Relaxed surfaces of TiHf2N2O3 (Cmc21)

Miller indices refer to the conventional cell with roughly a = 4.0 Å, b = 10.3 Å, c = 10.4 Å. A slab's termination, or an adsorbate's site, needn't be the most stable one. Unless it was free, the lattice is the bulk crystal's, which may come from another functional.

A (010) slab (12 Hf, 12 N, 18 O and 6 Ti atoms), relaxed in r2SCAN:
48
Lattice="3.9879 0 0 0 10.2155 0 0 0 31.4532" pbc="T T F"
O 0 2.403 8.202
O 0 9.111 8.652
Hf 0 0.807 9.391
Hf 0 3.914 9.445
O 1.994 0.879 10.016
N 1.994 4.25 9.997
Ti 0 8.079 10.122
N 1.994 7.815 10.628
N 0 2.533 10.89
O 0 5.971 10.877
N 0 9.605 11.206
Ti 1.994 2.688 11.336
Hf 1.994 5.905 11.514
Hf 1.994 9.658 11.754
O 1.994 4.007 12.65
O 1.994 1.316 12.732
O 1.994 6.416 13.545
O 1.994 9.119 13.685
Hf 1.994 4.561 14.57
Hf 1.994 0.857 14.704
Ti 1.994 7.912 15.116
O 0 0.932 15.205
N 0 4.448 15.207
N 1.994 2.68 15.746
N 0 7.788 15.707
O 1.994 6.039 16.249
N 1.994 9.556 16.246
Ti 0 2.805 16.338
Hf 0 5.965 16.749
Hf 0 9.669 16.883
O 0 4.011 17.768
O 0 1.308 17.908
O 0 6.424 18.722
O 0 9.115 18.803
Hf 0 4.551 19.699
Hf 0 0.797 19.94
Ti 0 7.796 20.117
N 1.994 4.497 20.247
O 1.994 0.864 20.576
N 1.994 7.641 20.563
N 0 2.707 20.825
Ti 1.994 2.971 21.331
O 0 5.987 21.437
N 0 9.358 21.456
Hf 1.994 9.022 22.008
Hf 1.994 5.915 22.062
O 1.994 4.003 22.801
O 1.994 7.511 23.252

A (110) slab (12 Hf, 12 N, 18 O and 6 Ti atoms), relaxed in r2SCAN:
48
Lattice="5.5015 0 0 0 10.2155 0 0 0 24.7418" pbc="T T F"
N 1.384 6.046 7.581
O 1.299 9.403 7.561
N 1.779 2.627 7.836
Hf 2.624 0.731 8.17
Hf 2.664 4.503 8.198
Ti 2.183 7.636 8.221
O 3.694 9.063 8.288
O 4.549 1.27 8.731
O 4.627 3.984 8.69
O 3.642 6.425 8.712
Hf 5.454 9.55 9.092
Ti 0.438 2.533 9.236
Hf 5.474 5.863 9.185
N 1.002 7.74 9.679
N 1.458 0.808 9.755
O 1.568 4.387 9.829
O 5.135 9.486 11.168
N 5.31 5.912 11.281
N 0.224 2.634 11.444
Ti 0.777 7.595 11.748
Hf 1.226 0.756 11.832
Hf 1.254 4.423 11.899
O 2.096 9.068 12.203
O 2.171 6.397 12.27
O 3.051 1.289 12.472
O 3.126 3.961 12.538
Hf 3.968 9.531 12.843
Hf 3.996 5.863 12.91
Ti 4.445 2.487 12.994
N 4.998 7.742 13.297
N 5.413 0.805 13.461
O 0.086 4.378 13.573
O 3.653 9.495 14.913
N 3.763 5.916 14.987
N 4.219 2.632 15.063
Ti 4.784 7.641 15.506
Hf 5.249 0.756 15.556
Hf 5.269 4.442 15.65
O 1.579 1.317 16.03
O 0.672 6.378 16.01
O 0.595 9.092 16.052
Ti 3.038 2.528 16.521
O 1.527 3.956 16.454
Hf 2.558 9.611 16.543
Hf 2.597 5.839 16.571
N 3.442 7.735 16.906
N 3.838 0.938 17.161
O 3.923 4.295 17.181

A (100) slab (24 Hf, 24 N, 36 O and 12 Ti atoms), relaxed in r2SCAN:
96
Lattice="10.2155 0 0 0 10.2549 0 0 0 24.9697" pbc="T T F"
O 9.12 0.447 7.13
O 4.013 9.808 7.13
N 6.078 2.882 7.459
O 9.365 2.986 7.524
O 4.257 7.269 7.524
N 0.97 7.373 7.459
Hf 4.502 1.479 7.565
Hf 0.73 1.554 7.595
N 2.625 2.449 7.593
N 7.732 7.806 7.593
Hf 5.838 8.701 7.595
Hf 9.61 8.776 7.565
O 6.413 0.358 7.781
Ti 7.632 1.88 7.783
Ti 2.524 8.375 7.783
O 1.305 9.896 7.781
Ti 2.536 3.153 9.386
Hf 5.88 3.649 9.445
Hf 9.539 3.69 9.423
O 3.972 4.564 9.427
O 1.284 4.655 9.408
O 6.392 5.6 9.408
O 9.08 5.691 9.427
Hf 0.773 6.606 9.445
Hf 4.432 6.565 9.423
Ti 7.644 7.102 9.386
O 4.402 1.904 9.493
N 0.782 2.08 9.497
N 5.89 8.175 9.497
O 9.51 8.351 9.493
N 7.736 2.504 9.572
N 2.628 7.751 9.572
O 9.06 0.534 11.495
Hf 4.427 1.441 11.527
Hf 0.746 1.476 11.506
N 2.626 2.543 11.494
N 5.916 3.038 11.469
O 9.477 3.201 11.464
O 4.369 7.054 11.464
N 0.808 7.217 11.469
N 7.733 7.712 11.494
Hf 5.854 8.779 11.506
Hf 9.535 8.814 11.527
O 3.952 9.721 11.495
O 6.391 0.461 11.567
Ti 7.592 1.952 11.569
Ti 2.484 8.303 11.569
O 1.283 9.794 11.567
Ti 2.484 3.176 13.401
Hf 9.535 3.687 13.443
O 1.283 4.667 13.403
O 6.391 5.588 13.403
Hf 4.427 6.568 13.443
Ti 7.592 7.079 13.401
O 4.369 1.927 13.506
N 0.808 2.089 13.501
N 7.733 2.584 13.475
Hf 5.854 3.651 13.464
O 3.952 4.594 13.475
O 9.06 5.661 13.475
Hf 0.746 6.603 13.464
N 2.626 7.671 13.475
N 5.916 8.166 13.501
O 9.477 8.328 13.506
N 2.628 2.624 15.398
N 7.736 7.631 15.398
O 9.08 0.564 15.542
Hf 4.432 1.438 15.547
Hf 0.773 1.478 15.525
N 5.89 3.048 15.473
O 9.51 3.223 15.477
O 4.402 7.032 15.477
N 0.782 7.207 15.473
Hf 5.88 8.776 15.525
Hf 9.539 8.817 15.547
O 3.972 9.691 15.542
O 6.392 0.473 15.561
Ti 7.644 1.975 15.583
Ti 2.536 8.28 15.583
O 1.284 9.782 15.561
Ti 2.524 3.247 17.187
O 1.305 4.769 17.189
O 6.413 5.486 17.189
Ti 7.632 7.008 17.187
O 4.257 2.141 17.446
N 7.732 2.679 17.377
Hf 5.838 3.573 17.375
Hf 9.61 3.648 17.405
Hf 4.502 6.607 17.405
Hf 0.73 6.682 17.375
N 2.625 7.576 17.377
O 9.365 8.114 17.446
N 0.97 2.246 17.511
N 6.078 8.009 17.511
O 4.013 4.681 17.84
O 9.12 5.574 17.84

A (001) slab (8 Hf, 8 N, 12 O and 4 Ti atoms), relaxed in r2SCAN with the first 16 atoms held:
32
Lattice="3.9879 0 0 1.9939 5.1275 0 0 0 34.1009" pbc="T T F"
O 1.994 4.592 12.608
O 1.994 1.943 13.006
Hf 3.988 1.442 13.073
Hf 1.994 3.645 14.513
N 3.988 3.019 14.578
O 3.988 0.458 15.048
Ti 3.988 1.956 16.25
N 1.994 2.556 16.385
O 3.988 0.535 17.716
O 3.988 3.184 18.114
Hf 1.994 3.686 18.181
Hf 3.988 1.483 19.621
N 1.994 2.108 19.686
O 1.994 4.67 20.156
Ti 1.994 3.172 21.357
N 3.988 2.571 21.493
O 3.988 0.512 7.543
O 3.988 3.282 7.947
Hf 1.994 3.809 8.119
Hf 3.988 1.529 9.28
N 1.994 2.107 9.496
O 1.994 4.676 9.952
Ti 1.994 3.122 11.148
N 3.988 2.558 11.3
O 1.994 4.607 22.858
Hf 3.988 1.446 23.244
O 1.994 1.953 23.247
N 3.988 3.067 24.761
Hf 1.994 3.671 24.78
O 3.988 0.47 25.341
Ti 3.988 2.048 26.306
N 1.994 2.464 26.559
